Relaxed structures from a DFT study of interstitial O in amorphous In-Ga-Zn oxide (In:Ga:Zn = 1:1:2)

They can include metastable forms and reference structures, such as a clean host or a free molecule. Learned potentials proposed many of the starting structures, and made any amorphous part.

A periodic cell (Ga18In18O91Zn36, charge -2), relaxed in HSE06:
163
Lattice="12.9094 0 0 0 12.9094 0 0 0 12.9094" pbc="T T T"
O 7.489 8.848 0.108
Ga 7.375 2.752 0.24
O 6.035 6.119 0.177
Ga 9.262 8.264 0.19
O 6.11 1.423 0.321
O 2.742 10.451 0.346
Ga 9.478 0.287 0.35
O 4.221 3.714 0.369
O 9.275 6.467 0.437
Zn 3.895 11.945 0.37
O 0.445 4.815 0.487
In 11.156 5.51 0.457
O 2.624 7.281 0.494
Ga 3.573 8.865 0.642
O 5.795 11.557 0.697
O 0.596 0.142 0.89
Ga 12.05 8.86 0.906
O 10.252 11.612 1.088
O 3.509 0.782 1.189
Zn 7.63 5.885 1.163
Zn 6.385 9.785 1.37
Zn 12.186 11.8 1.401
O 10.926 3.68 1.544
In 0.951 6.663 1.551
O 10.324 8.853 1.579
O 7.566 3.91 1.711
O 8.492 0.569 1.975
Ga 1.859 0.804 2.012
O 4.774 8.904 2.013
Zn 6.959 12.29 2.013
Zn 5.167 1.412 2.097
In 3.196 4.026 2.116
O 0.499 8.627 2.099
O 1.591 2.611 2.278
In 12.872 3.917 2.413
O 11.969 6.101 2.451
Zn 9.37 3.861 2.624
O 7.033 6.539 2.918
In 9.633 10.383 2.865
O 7.517 10.521 2.863
O 1.742 5.301 2.962
O 4.446 5.566 3.006
Zn 6.161 4.567 3.064
O 4.614 2.898 3.162
O 11.809 10.824 3.214
In 5.155 7.442 3.41
O 6.305 0.571 3.453
O 2.068 12.752 3.56
Ga 8.299 0.819 3.834
O 12.065 1.04 3.764
Zn 0.093 9.303 3.848
Zn 8.519 7.029 3.949
O 9.176 2.479 4.116
O 9.433 5.295 4.149
O 9.644 12.198 4.301
Ga 11.495 12.277 4.3
O 9.427 8.667 4.364
O 12.316 4.116 4.455
Zn 2.999 5.625 4.471
In 11.516 6.101 4.479
Zn 6.588 10.242 4.617
Zn 2.998 11.401 4.641
Zn 0.937 0.767 4.714
In 11.171 2.529 4.888
O 6.373 4.015 4.916
O 1.568 10.016 4.88
O 4.962 11.37 4.873
Ga 4.785 3.084 5.026
O 6.073 8.426 4.959
O 3.509 7.334 5.117
O 12.763 7.785 5.177
Ga 5.766 0.089 5.314
Zn 8.204 3.842 5.254
O 3.258 4.026 5.459
O 7.59 0.463 5.574
Zn 1.872 8.224 5.755
O 4.787 1.522 5.949
O 12.441 12.195 5.855
O 1.003 1.834 6.192
Ga 9.045 8.908 6.158
O 7.919 10.399 6.195
Zn 8.904 12.135 6.198
Zn 1.853 3.455 6.527
O 10.975 6.176 6.516
Zn 0.875 10.91 6.486
In 4.903 8.113 6.628
O 2.596 11.997 6.643
O 10.749 1.972 6.756
O 8.293 7.345 6.82
O 8.87 4.069 7.04
O 3.145 9.32 7.038
Ga 9.328 5.856 7.218
O 10.532 9.204 7.236
Zn 11.598 0.322 7.308
In 12.035 7.76 7.367
O 5.499 12.279 7.4
Zn 1.726 0.64 7.522
Ga 4.019 11.034 7.471
O 1.143 7.368 7.711
O 9.922 12.384 7.764
Zn 4.999 1.152 7.946
O 5.792 6.688 7.899
O 5.485 9.709 7.944
Zn 6.943 10.983 7.916
Ga 9.986 2.981 8.067
O 3.294 5.062 8.329
O 0.354 10.306 8.257
O 1.276 3.629 8.375
O 0.044 0.654 8.634
Zn 10.278 10.543 8.554
Zn 1.435 5.649 8.697
Zn 7.505 7.214 8.745
O 11.303 4.012 8.823
In 1.946 9.068 8.814
O 3.093 0.971 8.885
O 5.201 2.801 8.889
Ga 4.512 6.149 9.027
O 9.072 5.986 9.056
Zn 12.777 2.585 9.175
O 8.377 10.833 9.185
In 3.21 3.199 9.344
O 3.375 10.909 9.339
O 11.753 6.971 9.414
O 3.63 7.806 9.425
Zn 12.799 11.8 9.525
O 9.664 1.982 9.602
Ga 10.71 5.502 9.796
In 9.077 12.856 9.804
O 7.08 0.735 10.014
In 4.958 9.423 10
Zn 6.607 2.55 10.117
O 10.961 11.511 10.115
Ga 2.961 12.553 10.193
O 6.857 8.222 10.252
O 1.302 5.82 10.689
O 4.456 5.629 10.817
Zn 12.844 7.382 10.932
O 1.393 8.754 10.851
O 6.086 10.865 10.867
O 1.265 12.185 10.945
In 7.937 9.983 11.051
O 12.72 2.523 11.156
O 2.585 2.892 11.245
In 2.873 7.076 11.335
O 4.131 0.125 11.53
In 10.606 2.598 11.467
O 10.7 4.717 11.463
O 6.697 3.683 11.65
O 9.785 9.229 11.632
Zn 1.061 4.035 11.721
In 6.339 12.712 11.76
O 4.458 8.528 11.921
O 8.513 12.149 11.881
Zn 0.107 0.744 12.009
Zn 6.235 7.622 12.01
Zn 1.285 10.421 11.983
Zn 10.717 10.966 11.981
O 11.042 0.609 12.199
Ga 5.276 4.743 12.202
Zn 3.766 1.935 12.443
O 8.954 2.058 12.631
O 12.198 7.336 12.765
O 12.44 10.379 12.85

A periodic cell (Ga18In18O90Zn36), relaxed in r2SCAN:
162
Lattice="12.9094 0 0 0 12.9094 0 0 0 12.9094" pbc="T T T"
O 7.463 8.922 0.082
Ga 7.518 2.828 0.216
O 6.072 6.1 0.184
Ga 9.248 8.41 0.213
Ga 9.415 0.359 0.273
O 4.246 3.653 0.283
O 2.749 10.471 0.333
O 6.445 1.357 0.419
Zn 3.873 11.972 0.411
O 0.359 4.87 0.48
In 11.106 5.613 0.543
O 2.611 7.286 0.502
O 9.275 6.651 0.619
Ga 3.563 8.877 0.639
O 5.778 11.56 0.691
O 0.811 0.159 0.818
Ga 12.04 8.959 0.937
O 3.629 0.841 1.202
Zn 7.636 5.982 1.266
Zn 12.333 11.876 1.346
Zn 6.359 9.79 1.39
O 10.28 9.287 1.475
O 10.903 3.767 1.611
In 0.924 6.737 1.571
O 7.627 3.95 1.708
O 8.809 0.109 1.995
Ga 1.967 0.871 2.016
Zn 5.306 1.496 2.048
O 4.755 8.92 2.019
Zn 6.989 12.269 1.972
In 3.229 4.059 2.064
O 0.495 8.727 2.115
O 1.62 2.665 2.224
In 12.878 3.956 2.435
O 11.94 6.239 2.485
Zn 9.377 3.959 2.717
O 1.726 5.326 2.925
O 7.478 10.489 2.907
O 4.427 5.561 2.99
O 7 6.527 3.018
O 11.754 10.994 3.044
O 4.647 2.912 3.139
Zn 6.164 4.58 3.083
In 9.557 10.283 3.171
O 6.473 0.62 3.393
In 5.099 7.452 3.426
O 2.074 12.811 3.561
Ga 8.372 0.748 3.843
O 12.072 1.145 3.76
Zn 0.09 9.416 3.835
O 9.189 2.428 4.102
O 9.416 5.256 4.275
Zn 8.285 6.923 4.347
Ga 11.511 12.375 4.256
O 9.501 8.587 4.41
O 9.662 12.156 4.397
O 12.35 4.215 4.478
Zn 2.944 5.623 4.457
In 11.475 6.198 4.504
Zn 6.498 10.255 4.625
Zn 3.005 11.463 4.632
Zn 0.966 0.87 4.69
O 1.58 10.086 4.84
O 4.96 11.457 4.789
In 11.186 2.635 4.92
O 6.352 4.029 4.941
Ga 4.755 3.098 5.018
O 6.045 8.433 4.979
O 3.471 7.333 5.103
O 12.732 7.928 5.193
Ga 5.794 0.13 5.31
Zn 8.157 3.718 5.277
O 3.211 4.021 5.435
O 7.605 0.484 5.606
Zn 1.846 8.266 5.713
O 12.43 12.203 5.823
O 4.782 1.536 5.946
O 0.979 1.888 6.199
Ga 9.008 8.903 6.175
O 7.879 10.383 6.177
Zn 8.856 12.116 6.253
O 8.249 7.21 6.441
Zn 0.871 10.93 6.463
Zn 1.83 3.516 6.575
O 11.043 6.173 6.579
In 4.861 8.1 6.644
O 2.585 12.015 6.642
O 10.84 2.066 6.817
O 8.842 4.07 7.041
O 3.111 9.335 7.019
Ga 9.324 5.856 7.094
Zn 11.613 0.348 7.267
O 10.427 9.178 7.311
In 12.05 7.855 7.374
O 5.478 12.286 7.383
Zn 1.749 0.675 7.482
Ga 3.992 11.044 7.482
O 1.148 7.35 7.696
O 9.919 12.452 7.75
O 5.797 6.652 7.895
O 5.46 9.704 7.949
Zn 6.9 10.993 7.914
Zn 4.993 1.164 7.961
Ga 9.945 3.016 8.074
O 0.294 10.25 8.203
O 3.238 5.042 8.304
O 1.182 3.652 8.416
Zn 10.292 10.601 8.529
O 0.067 0.647 8.601
Zn 1.379 5.664 8.703
Zn 7.422 7.112 8.832
In 1.932 9.043 8.805
O 3.081 0.994 8.886
O 5.167 2.822 8.918
O 9.059 6.131 8.929
Ga 4.487 6.1 9.007
O 11.158 3.993 9.095
O 8.367 10.85 9.145
Zn 12.8 2.508 9.227
O 3.344 10.914 9.345
In 3.16 3.203 9.374
O 11.768 7.093 9.432
O 3.629 7.77 9.412
Zn 12.841 11.787 9.448
O 9.433 2.041 9.577
In 8.975 12.877 9.714
Ga 10.658 5.701 9.78
O 6.979 0.705 9.973
In 4.927 9.418 10.014
O 10.977 11.644 10.032
Zn 6.61 2.544 10.096
Ga 2.94 12.569 10.192
O 6.838 8.219 10.271
O 1.253 5.825 10.706
O 4.438 5.544 10.797
O 6.071 10.89 10.833
O 1.407 8.761 10.855
O 1.232 12.187 10.918
Zn 12.835 7.429 10.988
In 7.921 9.999 11.018
O 12.464 2.375 11.204
O 2.344 2.825 11.23
In 10.469 2.967 11.198
In 2.873 7.049 11.338
O 4.095 0.18 11.546
O 10.536 5.014 11.496
O 6.799 3.684 11.622
O 9.8 9.319 11.609
Zn 0.999 4.087 11.769
Zn 10.863 10.971 11.817
In 6.294 12.725 11.767
O 4.455 8.503 11.925
O 8.525 12.209 11.875
Zn 0.076 0.708 12.045
Zn 6.24 7.629 12.044
Zn 1.318 10.434 11.952
Ga 5.341 4.722 12.18
Zn 3.579 1.941 12.418
O 9.163 2.126 12.606
O 12.162 7.427 12.809
O 12.479 10.419 12.834
O 11.138 12.741 12.862
